Relaxed crystal structures

AuCd (P31m), relaxed in r2SCAN:
{"group": "P31m", "cell": {"a": 8.159, "c": 5.872}, "sites": [["Au", "1a", 0, 0, 0.07], ["Au", "2b", "1/3", "2/3", 0.8973], ["Au", "3c", 0.3112, 0, 0.3306], ["Au", "3c", 0.6412, 0, 0.6194], ["Cd", "1a", 0, 0, 0.5602], ["Cd", "2b", "1/3", "2/3", 0.4055], ["Cd", "3c", 0.3128, 0, 0.8283], ["Cd", "3c", 0.6475, 0, 0.12]]}

AuCd (P213), relaxed in r2SCAN:
{"group": "P2_13", "cell": {"a": 5.365}, "sites": [["Au", "4a", 0.1543, 0.1543, 0.1543], ["Cd", "4a", 0.8463, 0.8463, 0.8463]]}

AuCd (I213), relaxed in r2SCAN:
{"group": "I2_13", "cell": {"a": 6.711}, "sites": [["Au", "8a", 0.021, 0.021, 0.021], ["Cd", "8a", 0.2682, 0.2682, 0.2682]]}

AuCd (I213), relaxed in r2SCAN:
{"group": "I2_13", "cell": {"a": 9.281}, "sites": [["Au", "8a", 0.174, 0.174, 0.174], ["Au", "12b", 0.41, 0, 0.25], ["Cd", "8a", 0.3519, 0.3519, 0.3519], ["Cd", "12b", 0.9287, 0, 0.25]]}

AuCd (P2221), relaxed in r2SCAN:
{"group": "P222_1", "cell": {"a": 5.639, "b": 7.432, "c": 5.658}, "sites": [["Au", "4e", 0.7499, 0.2512, 0.1692], ["Au", "2a", 0.0791, 0, 0], ["Cd", "2b", 0.4292, 0.5, 0], ["Cd", "2c", 0, 0.639, 0.25], ["Cd", "2d", 0.5, 0.8929, 0.25]]}

AuCd (P-31m), relaxed in r2SCAN:
{"group": "P-31m", "cell": {"a": 8.157, "c": 5.513}, "sites": [["Au", "6k", 0.6137, 0, 0.2437], ["Au", "2c", "1/3", "2/3", 0], ["Cd", "6k", 0.2452, 0, 0.2549], ["Cd", "2d", "1/3", "2/3", 0.5]]}

AuCd (P6/mmm), relaxed in r2SCAN:
{"group": "P6/mmm", "cell": {"a": 5.677, "c": 4.755}, "sites": [["Au", "3f", 0.5, 0, 0], ["Cd", "1a", 0, 0, 0], ["Cd", "2d", "1/3", "2/3", 0.5]]}

AuCd (P4/m), no spin, relaxed in r2SCAN:
{"group": "P4/m", "cell": {"a": 10.184, "c": 3.27}, "sites": [["Au", "1a", 0, 0, 0], ["Au", "4j", 0.3338, 0.9782, 0], ["Au", "4j", 0.3228, 0.3445, 0], ["Cd", "1d", 0.5, 0.5, 0.5], ["Cd", "4k", 0.1757, 0.1561, 0.5], ["Cd", "4k", 0.4804, 0.1659, 0.5]]}

AuCd (P-3), relaxed in r2SCAN:
{"group": "P-3", "cell": {"a": 8.2, "c": 5.82}, "sites": [["Au", "1a", 0, 0, 0], ["Au", "2d", "1/3", "2/3", 0.0792], ["Au", "6g", 0.3213, 0.9767, 0.35], ["Cd", "1b", 0, 0, 0.5], ["Cd", "2d", "1/3", "2/3", 0.5723], ["Cd", "6g", 0.3239, 0.981, 0.8484]]}
